Relaxed surfaces of Hf2As (Pnnm)

Miller indices refer to the conventional cell with roughly a = 12.6 Å, b = 15.5 Å, c = 3.7 Å. A slab's termination, or an adsorbate's site, needn't be the most stable one. Unless it was free, the lattice is the bulk crystal's, which may come from another functional.

A (100) slab (12 As and 24 Hf atoms), relaxed in RPBE:
36
Lattice="3.7099 0 0 0 15.5653 0 0 0 27.7557" pbc="T T F"
As 0 1.299 7.587
As 0 13.225 8.293
Hf 1.855 3.014 8.453
Hf 1.855 15.193 8.831
Hf 1.855 6.485 9.234
Hf 0 8.981 9.595
Hf 1.855 11.761 9.579
As 0 4.446 9.87
Hf 0 1.579 10.488
Hf 0 13.971 11.115
As 0 11.116 11.518
Hf 0 6.642 11.643
Hf 1.855 3.989 11.907
Hf 1.855 9.088 12.098
Hf 1.855 0.33 12.797
As 0 2.358 13.149
Hf 1.855 12.393 13.171
As 1.855 6.436 13.692
As 0 14.219 14.063
Hf 0 4.61 14.585
As 1.855 10.141 14.607
Hf 0 8.112 14.958
Hf 0 1.306 15.658
Hf 0 11.771 15.848
Hf 1.855 14.425 16.112
As 1.855 3.333 16.238
Hf 1.855 6.189 16.641
Hf 1.855 9.362 17.267
As 1.855 12.229 17.885
Hf 1.855 1.198 18.161
Hf 0 3.978 18.176
Hf 0 14.268 18.522
Hf 0 7.41 18.924
Hf 0 10.797 19.303
As 1.855 5.442 19.462
As 1.855 9.081 20.169

A (100) slab with H added as an adsorbate (24 As, 1 H and 48 Hf atoms), relaxed in RPBE with the first 54 atoms held:
73
Lattice="7.4199 0 0 0 15.5653 0 0 0 27.7557" pbc="T T F"
As 0 1.299 6.337
As 3.71 1.299 6.337
As 0 13.225 7.043
As 3.71 13.225 7.043
Hf 1.855 3.014 7.203
Hf 5.565 3.014 7.203
Hf 1.855 15.193 7.581
Hf 5.565 15.193 7.581
Hf 1.855 6.485 7.984
Hf 5.565 6.485 7.984
Hf 0 8.981 8.345
Hf 3.71 8.981 8.345
Hf 1.855 11.761 8.329
Hf 5.565 11.761 8.329
As 0 4.446 8.62
As 3.71 4.446 8.62
Hf 0 1.579 9.238
Hf 3.71 1.579 9.238
Hf 0 13.971 9.865
Hf 3.71 13.971 9.865
As 0 11.116 10.268
As 3.71 11.116 10.268
Hf 0 6.642 10.393
Hf 3.71 6.642 10.393
Hf 1.855 3.989 10.657
Hf 5.565 3.989 10.657
Hf 1.855 9.088 10.848
Hf 5.565 9.088 10.848
Hf 1.855 0.33 11.547
Hf 5.565 0.33 11.547
As 0 2.358 11.899
As 3.71 2.358 11.899
Hf 1.855 12.393 11.921
Hf 5.565 12.393 11.921
As 1.855 6.436 12.442
As 5.565 6.436 12.442
As 0 14.219 12.813
As 3.71 14.219 12.813
Hf 0 4.61 13.335
Hf 3.71 4.61 13.335
As 1.855 10.141 13.357
As 5.565 10.141 13.357
Hf 0 8.112 13.708
Hf 3.71 8.112 13.708
Hf 0 1.306 14.408
Hf 3.71 1.306 14.408
Hf 0 11.771 14.598
Hf 3.71 11.771 14.598
Hf 1.855 14.425 14.862
Hf 5.565 14.425 14.862
As 1.855 3.333 14.988
As 5.565 3.333 14.988
Hf 1.855 6.189 15.391
Hf 5.565 6.189 15.391
Hf 1.86 9.373 16.018
Hf 5.56 9.373 16.018
As 1.862 12.238 16.645
As 5.558 12.238 16.645
Hf 1.765 1.208 16.939
Hf 5.655 1.208 16.939
Hf 0 4.019 16.917
Hf 3.71 3.968 16.935
Hf 3.71 14.307 17.248
Hf 0 14.24 17.251
Hf 0 7.422 17.671
Hf 3.71 7.422 17.674
H 0 0.581 18.025
Hf 0 10.793 18.047
Hf 3.71 10.8 18.06
As 1.862 5.452 18.214
As 5.558 5.452 18.214
As 1.855 9.086 18.925
As 5.565 9.086 18.925

A (100) slab with H added as an adsorbate (24 As, 1 H and 48 Hf atoms), relaxed in RPBE with the first 54 atoms held:
73
Lattice="7.4199 0 0 0 15.5653 0 0 0 27.7557" pbc="T T F"
As 0 1.299 6.337
As 3.71 1.299 6.337
As 0 13.225 7.043
As 3.71 13.225 7.043
Hf 1.855 3.014 7.203
Hf 5.565 3.014 7.203
Hf 1.855 15.193 7.581
Hf 5.565 15.193 7.581
Hf 1.855 6.485 7.984
Hf 5.565 6.485 7.984
Hf 0 8.981 8.345
Hf 3.71 8.981 8.345
Hf 1.855 11.761 8.329
Hf 5.565 11.761 8.329
As 0 4.446 8.62
As 3.71 4.446 8.62
Hf 0 1.579 9.238
Hf 3.71 1.579 9.238
Hf 0 13.971 9.865
Hf 3.71 13.971 9.865
As 0 11.116 10.268
As 3.71 11.116 10.268
Hf 0 6.642 10.393
Hf 3.71 6.642 10.393
Hf 1.855 3.989 10.657
Hf 5.565 3.989 10.657
Hf 1.855 9.088 10.848
Hf 5.565 9.088 10.848
Hf 1.855 0.33 11.547
Hf 5.565 0.33 11.547
As 0 2.358 11.899
As 3.71 2.358 11.899
Hf 1.855 12.393 11.921
Hf 5.565 12.393 11.921
As 1.855 6.436 12.442
As 5.565 6.436 12.442
As 0 14.219 12.813
As 3.71 14.219 12.813
Hf 0 4.61 13.335
Hf 3.71 4.61 13.335
As 1.855 10.141 13.357
As 5.565 10.141 13.357
Hf 0 8.112 13.708
Hf 3.71 8.112 13.708
Hf 0 1.306 14.408
Hf 3.71 1.306 14.408
Hf 0 11.771 14.598
Hf 3.71 11.771 14.598
Hf 1.855 14.425 14.862
Hf 5.565 14.425 14.862
As 1.855 3.333 14.988
As 5.565 3.333 14.988
Hf 1.855 6.189 15.391
Hf 5.565 6.189 15.391
Hf 1.852 9.354 16.011
Hf 5.568 9.354 16.011
As 1.88 12.201 16.601
As 5.54 12.201 16.601
Hf 1.777 1.175 16.911
Hf 5.643 1.175 16.911
Hf 0 3.983 16.93
Hf 3.71 3.971 16.927
Hf 3.71 14.279 17.239
Hf 0 14.124 17.361
Hf 0 7.395 17.682
Hf 3.71 7.422 17.668
Hf 3.71 10.793 18.047
Hf 0 10.929 18.147
As 1.864 5.442 18.214
As 5.556 5.442 18.214
As 1.83 9.098 18.901
As 5.59 9.098 18.901
H 0 12.782 18.9

A (100) slab with S added as an adsorbate (24 As, 48 Hf and 1 S atoms), relaxed in RPBE with the first 54 atoms held:
73
Lattice="7.4199 0 0 0 15.5653 0 0 0 27.7557" pbc="T T F"
As 0 1.299 6.337
As 3.71 1.299 6.337
As 0 13.225 7.043
As 3.71 13.225 7.043
Hf 1.855 3.014 7.203
Hf 5.565 3.014 7.203
Hf 1.855 15.193 7.581
Hf 5.565 15.193 7.581
Hf 1.855 6.485 7.984
Hf 5.565 6.485 7.984
Hf 0 8.981 8.345
Hf 3.71 8.981 8.345
Hf 1.855 11.761 8.329
Hf 5.565 11.761 8.329
As 0 4.446 8.62
As 3.71 4.446 8.62
Hf 0 1.579 9.238
Hf 3.71 1.579 9.238
Hf 0 13.971 9.865
Hf 3.71 13.971 9.865
As 0 11.116 10.268
As 3.71 11.116 10.268
Hf 0 6.642 10.393
Hf 3.71 6.642 10.393
Hf 1.855 3.989 10.657
Hf 5.565 3.989 10.657
Hf 1.855 9.088 10.848
Hf 5.565 9.088 10.848
Hf 1.855 0.33 11.547
Hf 5.565 0.33 11.547
As 0 2.358 11.899
As 3.71 2.358 11.899
Hf 1.855 12.393 11.921
Hf 5.565 12.393 11.921
As 1.855 6.436 12.442
As 5.565 6.436 12.442
As 0 14.219 12.813
As 3.71 14.219 12.813
Hf 0 4.61 13.335
Hf 3.71 4.61 13.335
As 1.855 10.141 13.357
As 5.565 10.141 13.357
Hf 0 8.112 13.708
Hf 3.71 8.112 13.708
Hf 0 1.306 14.408
Hf 3.71 1.306 14.408
Hf 0 11.771 14.598
Hf 3.71 11.771 14.598
Hf 1.855 14.425 14.862
Hf 5.565 14.425 14.862
As 1.855 3.333 14.988
As 5.565 3.333 14.988
Hf 1.855 6.189 15.391
Hf 5.565 6.189 15.391
Hf 1.852 9.377 16.016
Hf 5.568 9.377 16.016
As 1.84 12.252 16.652
As 5.58 12.251 16.651
Hf 2.006 1.226 16.945
Hf 5.413 1.227 16.945
Hf 3.71 4.013 16.911
Hf 0 3.874 17.011
Hf 3.71 14.229 17.284
Hf 0 14.333 17.255
Hf 0 7.417 17.661
Hf 3.71 7.413 17.66
Hf 3.71 10.802 18.049
Hf 0 10.813 18.069
As 1.84 5.445 18.2
As 5.58 5.446 18.199
S 0 1.441 18.469
As 1.854 9.086 18.912
As 5.566 9.086 18.913

A (100) slab with S added as an adsorbate (24 As, 48 Hf and 1 S atoms), relaxed in RPBE with the first 54 atoms held:
73
Lattice="7.4199 0 0 0 15.5653 0 0 0 27.7557" pbc="T T F"
As 0 1.299 6.337
As 3.71 1.299 6.337
As 0 13.225 7.043
As 3.71 13.225 7.043
Hf 1.855 3.014 7.203
Hf 5.565 3.014 7.203
Hf 1.855 15.193 7.581
Hf 5.565 15.193 7.581
Hf 1.855 6.485 7.984
Hf 5.565 6.485 7.984
Hf 0 8.981 8.345
Hf 3.71 8.981 8.345
Hf 1.855 11.761 8.329
Hf 5.565 11.761 8.329
As 0 4.446 8.62
As 3.71 4.446 8.62
Hf 0 1.579 9.238
Hf 3.71 1.579 9.238
Hf 0 13.971 9.865
Hf 3.71 13.971 9.865
As 0 11.116 10.268
As 3.71 11.116 10.268
Hf 0 6.642 10.393
Hf 3.71 6.642 10.393
Hf 1.855 3.989 10.657
Hf 5.565 3.989 10.657
Hf 1.855 9.088 10.848
Hf 5.565 9.088 10.848
Hf 1.855 0.33 11.547
Hf 5.565 0.33 11.547
As 0 2.358 11.899
As 3.71 2.358 11.899
Hf 1.855 12.393 11.921
Hf 5.565 12.393 11.921
As 1.855 6.436 12.442
As 5.565 6.436 12.442
As 0 14.219 12.813
As 3.71 14.219 12.813
Hf 0 4.61 13.335
Hf 3.71 4.61 13.335
As 1.855 10.141 13.357
As 5.565 10.141 13.357
Hf 0 8.112 13.708
Hf 3.71 8.112 13.708
Hf 0 1.306 14.408
Hf 3.71 1.306 14.408
Hf 0 11.771 14.598
Hf 3.71 11.771 14.598
Hf 1.855 14.425 14.862
Hf 5.565 14.425 14.862
As 1.855 3.333 14.988
As 5.565 3.333 14.988
Hf 1.855 6.189 15.391
Hf 5.565 6.189 15.391
Hf 1.855 9.36 16.015
Hf 5.565 9.364 16.014
As 1.855 12.217 16.604
As 5.565 12.251 16.646
Hf 5.565 1.2 16.842
Hf 0 3.986 16.925
Hf 3.71 3.986 16.925
Hf 1.855 1.219 16.987
Hf 0.05 14.241 17.36
Hf 3.66 14.241 17.36
Hf 0 7.42 17.669
Hf 3.71 7.42 17.669
Hf 3.714 10.784 18.037
Hf 7.416 10.784 18.037
As 1.855 5.448 18.214
As 5.565 5.45 18.214
As 1.855 9.085 18.923
As 5.565 9.08 18.918
S 1.855 15.204 18.954

A (100) slab (12 As and 24 Hf atoms), relaxed in r2SCAN:
36
Lattice="3.6754 0 0 0 15.3621 0 0 0 27.6006" pbc="T T F"
As 0 1.306 7.604
As 0 13.063 8.289
Hf 1.838 2.999 8.441
Hf 1.838 15.001 8.8
Hf 1.838 6.394 9.222
Hf 0 8.859 9.544
Hf 1.838 11.601 9.527
As 0 4.391 9.864
Hf 0 1.563 10.456
Hf 0 13.787 11.065
As 0 10.963 11.44
Hf 0 6.552 11.612
Hf 1.838 3.934 11.873
Hf 1.838 8.968 12.032
Hf 1.838 0.321 12.731
As 0 2.32 13.087
Hf 1.838 12.217 13.086
As 1.838 6.337 13.625
As 0 14.018 13.976
Hf 0 4.536 14.514
As 1.838 10.001 14.514
Hf 0 8.002 14.869
Hf 0 1.287 15.569
Hf 0 11.615 15.727
Hf 1.838 14.233 15.989
As 1.838 3.282 16.16
Hf 1.838 6.106 16.536
Hf 1.838 9.244 17.144
As 1.838 12.072 17.737
Hf 1.838 1.178 18.057
Hf 0 3.92 18.073
Hf 0 14.075 18.379
Hf 0 7.32 18.801
Hf 0 10.68 19.159
As 1.838 5.381 19.311
As 1.838 8.987 19.997

A (301) slab (48 As and 96 Hf atoms), relaxed in r2SCAN:
144
Lattice="15.3621 0 0 0 16.6387 0 0 0 25.6291" pbc="T T F"
As 12.906 3.245 7.402
As 10.137 11.564 7.402
As 1.614 2.536 7.928
As 6.067 10.855 7.928
Hf 6.584 8.254 8.026
Hf 1.097 16.574 8.026
As 11.112 7.915 8.164
As 11.931 16.234 8.164
Hf 11.493 5.231 8.282
Hf 11.55 13.55 8.282
Hf 6.472 5.36 8.635
Hf 13.817 7.596 8.579
Hf 1.209 13.68 8.635
Hf 9.226 15.915 8.579
Hf 10.765 2.043 8.708
Hf 14.982 4.595 8.696
As 4.269 6.921 8.726
Hf 12.278 10.362 8.708
Hf 8.061 12.914 8.696
As 3.412 15.24 8.726
As 9.021 4.158 8.75
As 14.022 12.477 8.75
Hf 7.561 1.674 9.042
Hf 3.09 4.462 8.972
Hf 1.467 7.227 9.015
Hf 0.12 9.993 9.042
Hf 4.591 12.781 8.972
Hf 6.214 15.546 9.015
Hf 13.951 1.495 9.145
Hf 9.092 9.814 9.145
Hf 3.762 1.19 9.318
Hf 8.896 6.795 9.31
Hf 3.919 9.51 9.318
Hf 14.148 15.115 9.31
As 5.355 3.216 9.683
As 2.326 11.536 9.683
As 13.064 5.587 10.358
As 9.98 13.906 10.358
Hf 1.148 2.221 10.671
Hf 6.533 10.541 10.671
As 1.29 4.944 10.849
As 6.391 13.263 10.849
Hf 6.402 7.514 10.936
Hf 11.432 7.65 10.937
Hf 1.279 15.833 10.936
Hf 11.611 15.97 10.937
As 12.036 1.995 11.04
As 11.007 10.315 11.04
Hf 10.78 4.378 11.193
Hf 12.263 12.698 11.193
Hf 7.419 4.247 11.312
Hf 0.262 12.566 11.312
Hf 9.211 1.703 11.516
Hf 3.149 6.789 11.536
Hf 15.024 7.103 11.469
Hf 13.832 10.022 11.516
Hf 4.532 15.109 11.536
Hf 8.019 15.422 11.469
Hf 6.109 1.265 11.702
Hf 1.572 9.584 11.702
As 3.305 0.9 11.933
Hf 3.7 3.618 11.897
Hf 14.095 3.705 11.918
As 4.376 9.219 11.933
Hf 3.981 11.938 11.897
Hf 8.948 12.024 11.918
As 9.092 6.329 12.018
As 13.952 14.649 12.018
Hf 14.218 0.676 12.119
Hf 8.825 8.996 12.119
As 5.352 5.666 12.513
As 2.329 13.985 12.513
As 13.033 7.936 13.116
As 10.01 16.255 13.116
Hf 1.144 4.606 13.51
Hf 6.537 12.925 13.51
As 1.411 7.272 13.611
As 6.27 15.591 13.611
Hf 1.267 1.577 13.712
Hf 11.662 1.664 13.732
As 12.057 4.382 13.696
Hf 6.414 9.896 13.712
Hf 11.381 9.983 13.732
As 10.986 12.702 13.696
Hf 9.253 4.017 13.927
Hf 13.79 12.336 13.927
Hf 6.151 3.579 14.113
Hf 10.83 6.812 14.093
Hf 1.53 11.899 14.113
Hf 12.213 15.131 14.093
Hf 7.343 6.498 14.16
Hf 0.338 14.818 14.16
Hf 7.943 1.035 14.317
Hf 15.1 9.354 14.317
Hf 4.582 0.903 14.436
Hf 3.099 9.223 14.436
As 3.326 3.286 14.589
As 4.355 11.606 14.589
Hf 3.751 5.951 14.693
Hf 14.083 6.087 14.693
Hf 3.93 14.27 14.693
Hf 8.96 14.407 14.693
As 14.072 0.338 14.78
As 8.971 8.658 14.78
Hf 14.214 3.06 14.958
Hf 8.829 11.38 14.958
As 5.383 8.014 15.271
As 2.299 16.334 15.271
As 10.007 2.065 15.946
As 13.036 10.385 15.946
Hf 11.6 4.091 16.311
Hf 1.215 6.806 16.319
Hf 11.443 12.411 16.311
Hf 6.467 15.125 16.319
Hf 1.411 3.787 16.484
Hf 6.27 12.106 16.484
Hf 7.801 3.608 16.588
Hf 9.148 6.374 16.615
Hf 15.242 11.927 16.588
Hf 13.895 14.693 16.615
Hf 12.272 0.82 16.657
Hf 10.771 9.139 16.657
Hf 0.38 0.687 16.933
As 6.341 1.124 16.879
Hf 4.597 3.239 16.921
As 11.95 6.681 16.903
Hf 7.301 9.006 16.933
As 1.34 9.443 16.879
Hf 3.084 11.558 16.921
As 11.093 15 16.903
Hf 14.153 8.241 16.994
Hf 8.891 16.56 16.994
Hf 6.136 6.005 17.05
Hf 1.545 14.325 17.05
Hf 3.869 0.051 17.348
Hf 3.812 8.37 17.348
As 3.431 5.686 17.465
As 4.25 14.006 17.465
Hf 14.265 5.347 17.603
Hf 8.778 13.666 17.603
As 13.748 2.746 17.701
As 9.295 11.065 17.701
As 2.456 2.037 18.227
As 5.225 10.356 18.227

A (130) slab (36 As and 72 Hf atoms), relaxed in r2SCAN:
108
Lattice="3.6754 0 0 0 40.4156 0 0 0 29.2633" pbc="T T F"
As 1.838 6.125 7.506
As 0 35.358 7.97
Hf 0 7.956 8.177
As 1.838 16.737 8.319
Hf 1.838 25.186 8.262
Hf 0 14.862 8.353
Hf 0 27.666 8.375
Hf 0 4.468 8.569
As 0 20.26 8.712
Hf 1.838 33.586 8.696
Hf 1.838 1.8 8.868
As 1.838 12.993 8.911
Hf 1.838 10.313 9.134
Hf 1.838 36.905 9.158
Hf 0 22.827 9.277
Hf 1.838 30.104 9.307
Hf 0 39.822 9.579
Hf 0 17.914 9.904
As 0 32.038 10.009
As 0 25.527 10.244
Hf 1.838 6.738 10.351
As 1.838 4.049 10.509
Hf 1.838 20.504 10.697
Hf 1.838 27.439 10.749
Hf 1.838 15.23 10.776
Hf 0 34.792 10.81
Hf 0 12.685 10.977
As 0 37.554 11.038
Hf 0 9.099 11.129
As 1.838 0.408 11.306
Hf 1.838 24.047 11.548
Hf 0 2.401 11.6
Hf 0 29.68 11.719
As 1.838 17.883 11.984
As 0 22.091 11.995
Hf 1.838 32.617 12.032
As 1.838 10.862 12.086
As 0 6.646 12.477
Hf 1.838 36.471 12.775
Hf 0 39.461 12.912
Hf 1.838 4.704 13.098
Hf 0 16.082 13.138
Hf 0 19.571 13.11
Hf 0 26.293 13.102
Hf 1.838 13.474 13.416
As 1.838 28.291 13.402
Hf 1.838 8.307 13.617
As 0 31.49 13.705
Hf 1.838 1.305 13.948
Hf 0 34.251 14.028
Hf 0 10.993 14.084
Hf 1.838 21.91 14.081
As 1.838 24.593 14.154
As 0 3.234 14.471
As 0 37.028 14.793
As 1.838 15.67 15.11
Hf 0 6.012 15.235
Hf 1.838 18.353 15.182
Hf 0 29.27 15.179
Hf 1.838 38.958 15.315
As 0 8.773 15.559
Hf 1.838 31.956 15.646
Hf 1.838 26.789 15.847
As 1.838 11.972 15.861
Hf 0 24.181 16.125
Hf 0 13.97 16.161
Hf 0 20.692 16.153
Hf 1.838 35.558 16.166
Hf 0 0.802 16.352
Hf 1.838 3.792 16.488
As 0 33.617 16.786
Hf 1.838 7.645 17.231
As 1.838 29.401 17.177
As 0 18.172 17.268
As 1.838 22.38 17.279
Hf 0 10.583 17.544
Hf 1.838 16.216 17.716
Hf 0 37.862 17.663
As 1.838 39.855 17.958
Hf 0 31.164 18.134
As 0 2.709 18.225
Hf 0 27.578 18.286
Hf 0 5.47 18.453
Hf 1.838 12.824 18.514
Hf 1.838 25.033 18.487
Hf 1.838 19.759 18.566
As 1.838 36.214 18.754
Hf 1.838 33.525 18.912
As 0 14.736 19.019
As 0 8.224 19.254
Hf 0 22.349 19.359
Hf 0 0.441 19.684
Hf 1.838 10.159 19.956
Hf 0 17.435 19.986
Hf 1.838 3.358 20.105
Hf 1.838 29.949 20.129
As 1.838 27.27 20.352
Hf 1.838 38.462 20.396
Hf 1.838 6.677 20.567
As 0 20.003 20.552
Hf 0 35.795 20.694
Hf 0 12.597 20.888
As 1.838 23.525 20.945
Hf 0 25.401 20.911
Hf 1.838 15.077 21.001
Hf 0 32.306 21.086
As 0 4.905 21.293
As 1.838 34.137 21.757

A (110) slab (24 As and 48 Hf atoms), relaxed in r2SCAN with the first 38 atoms held:
72
Lattice="3.6754 0 0 0 19.7804 0 0 0 33.842" pbc="T T F"
Hf 0 11.854 12.15
Hf 0 2.108 12.497
As 0 8.817 12.518
As 1.838 17.434 12.493
As 0 4.88 12.554
Hf 0 15.45 12.649
Hf 1.838 6.861 13.012
Hf 1.838 0.019 13.727
Hf 1.838 10.219 13.941
Hf 1.838 13.33 14.139
Hf 1.838 3.75 14.352
Hf 1.838 16.688 15.067
Hf 0 8.099 15.43
As 0 18.669 15.526
Hf 0 1.66 15.582
As 1.838 6.115 15.586
As 0 14.732 15.562
Hf 0 11.696 15.929
As 1.838 9.702 16.665
As 1.838 2.763 17.248
Hf 0 4.874 17.177
Hf 1.838 19.546 17.349
Hf 1.838 14.228 17.613
Hf 0 16.75 17.614
Hf 1.838 7.263 18.111
As 0 12.415 18.499
Hf 0 9.742 18.697
Hf 0 1.876 19.059
As 0 18.984 19.258
Hf 1.838 4.356 19.645
Hf 0 14.649 20.142
Hf 1.838 17.171 20.144
Hf 1.838 11.853 20.408
As 1.838 8.855 20.509
Hf 0 6.744 20.579
As 1.838 1.916 21.092
Hf 0 19.703 21.827
As 1.838 5.503 22.171
As 1.838 14.564 7.522
Hf 1.838 11.553 7.708
Hf 0 16.625 7.682
Hf 0 8.985 7.913
Hf 1.838 6.52 8.177
Hf 1.838 19.079 8.496
As 0 4.54 8.649
Hf 0 1.876 9.048
Hf 0 13.806 9.373
As 0 11.157 9.593
Hf 1.838 16.307 9.979
Hf 0 6.814 10.463
Hf 1.838 9.347 10.457
Hf 1.838 3.989 10.638
As 1.838 1.005 10.842
Hf 0 18.716 10.937
As 1.838 13.84 11.407
Hf 0 9.938 22.22
As 0 12.732 22.212
As 0 16.659 22.211
Hf 0 3.531 22.255
Hf 1.838 14.708 22.735
Hf 1.838 7.839 23.455
Hf 1.838 18.079 23.605
Hf 1.838 1.42 23.803
Hf 1.838 11.637 24.002
Hf 1.838 4.79 24.71
As 0 2.843 25.114
Hf 0 15.953 25.123
As 0 6.78 25.313
Hf 0 9.419 25.254
As 1.838 13.946 25.307
Hf 0 19.43 25.568
As 1.838 17.606 26.364

A (231) slab (48 As and 96 Hf atoms), relaxed in r2SCAN:
144
Lattice="14.4673 0 0 5.6023 18.0605 0 0 0 25.8755" pbc="T T F"
As 13.048 1.642 7.384
As 14.329 17.165 7.641
As 2.581 2.587 7.875
Hf 14.645 3.715 7.855
Hf 11.659 3.946 7.889
Hf 10.574 0.991 7.977
As 9.065 3.38 8.017
As 11.658 13.023 8.227
As 5.006 0.035 8.302
Hf 7.376 1.327 8.403
Hf 2.966 5.161 8.441
As 15.36 6.749 8.536
Hf 5.656 6.893 8.582
Hf 13.705 14.745 8.574
Hf 16.484 15.945 8.743
Hf 8.934 12.703 8.79
Hf 8.212 9.768 9.033
Hf 11.332 10.346 9.044
Hf 19.282 17.491 9.039
Hf 2.481 0.144 9.142
Hf 5.899 12.277 9.133
As 18.936 14.741 9.106
Hf 10.272 15.458 9.056
As 5.504 9.555 9.285
Hf 7.184 15.144 9.254
As 8.225 7.024 9.403
Hf 13.969 11.854 9.368
Hf 4.69 2.577 9.549
Hf 3.114 8.059 9.522
As 16.327 10.514 9.644
Hf 16.946 13.075 9.731
Hf 13.315 5.531 9.786
Hf 7.151 4.455 9.864
Hf 14.319 8.757 9.883
As 11.819 7.868 10.069
Hf 12.911 2.495 10.167
As 11.4 0.132 10.312
Hf 10.284 5.457 10.255
Hf 9.845 2.453 10.531
Hf 14.34 17.524 10.519
Hf 1.855 3.362 10.563
As 12.39 15.663 10.678
As 0.519 0.978 10.789
Hf 4.272 5.441 10.913
As 7.213 1.957 10.978
As 9.732 11.249 10.966
Hf 11.129 17.934 11.018
Hf 11.782 13.073 11.067
As 8.845 16.467 11.147
Hf 6.353 7.886 11.386
Hf 9.58 8.556 11.435
Hf 4.024 10.721 11.412
Hf 14.741 14.329 11.367
Hf 7.073 11.006 11.525
Hf 17.548 15.9 11.591
Hf 15.961 6.508 11.744
Hf 5.393 13.572 11.748
Hf 8.442 13.757 11.672
Hf 12.25 10.148 11.937
Hf 6.246 16.597 11.912
As 14.249 4.412 12.144
As 3.737 8.024 12.104
Hf 15.212 11.377 12.162
Hf 2.829 0.912 12.325
As 6.536 5.353 12.398
As 17.219 13.319 12.369
Hf 12.623 6.905 12.519
Hf 5.208 2.914 12.602
Hf 11.615 3.929 12.574
As 14.621 8.732 12.561
Hf 8.603 3.795 12.925
As 10.006 6.211 12.892
Hf 10.994 0.949 12.951
As 15.194 16.594 12.983
Hf 7.982 0.815 13.302
Hf 14.389 1.829 13.273
As 10.579 14.073 13.314
Hf 12.577 15.899 13.357
As 7.981 9.486 13.507
As 18.663 17.452 13.478
Hf 2.301 3.831 13.55
As 5.348 0.331 13.732
Hf 9.987 11.428 13.713
As 6.995 14.781 13.772
Hf 12.95 12.657 13.938
Hf 4.487 6.207 13.964
Hf 5.339 9.232 14.128
Hf 9.238 16.296 14.132
Hf 16.758 9.048 14.204
Hf 7.652 6.904 14.285
Hf 3.66 11.799 14.35
Hf 15.62 14.248 14.441
Hf 10.459 8.475 14.508
Hf 6.709 12.083 14.463
Hf 18.847 14.918 14.489
As 16.355 6.338 14.728
Hf 13.417 9.731 14.808
As 12.385 2.787 14.898
Hf 14.071 4.871 14.857
As 15.468 11.555 14.909
Hf 6.461 17.363 14.963
As 4.611 3.766 15.087
As 12.81 7.142 15.197
Hf 3.275 1.382 15.312
Hf 9.753 2.291 15.344
Hf 10.86 5.281 15.356
As 8.198 4.612 15.564
Hf 14.916 17.348 15.62
Hf 6.687 2.249 15.708
As 13.381 14.937 15.806
Hf 12.447 0.289 16.011
Hf 10.881 14.047 15.992
Hf 8.254 9.729 16.145
Hf 11.885 17.273 16.089
As 8.872 12.29 16.231
Hf 14.908 2.167 16.326
Hf 7.619 14.746 16.354
Hf 11.231 10.95 16.507
As 16.975 15.781 16.473
Hf 3.549 7.66 16.621
As 5.228 13.249 16.59
Hf 2.649 4.6 16.734
Hf 4.833 10.527 16.743
Hf 5.918 5.313 16.837
Hf 14.928 7.346 16.819
As 6.264 8.063 16.769
Hf 13.868 12.458 16.832
Hf 16.988 13.037 16.842
Hf 8.715 6.859 17.132
Hf 16.265 10.102 17.085
Hf 11.494 8.06 17.302
Hf 5.077 15.911 17.293
As 9.84 16.056 17.339
Hf 7.767 17.644 17.434
Hf 12.222 3.417 17.472
As 14.591 4.708 17.573
As 13.541 9.781 17.649
As 10.533 1.364 17.858
Hf 9.024 3.753 17.899
Hf 7.938 0.797 17.987
Hf 4.953 1.029 18.02
As 2.549 2.157 18.001
As 10.87 5.64 18.234
As 6.549 3.102 18.491
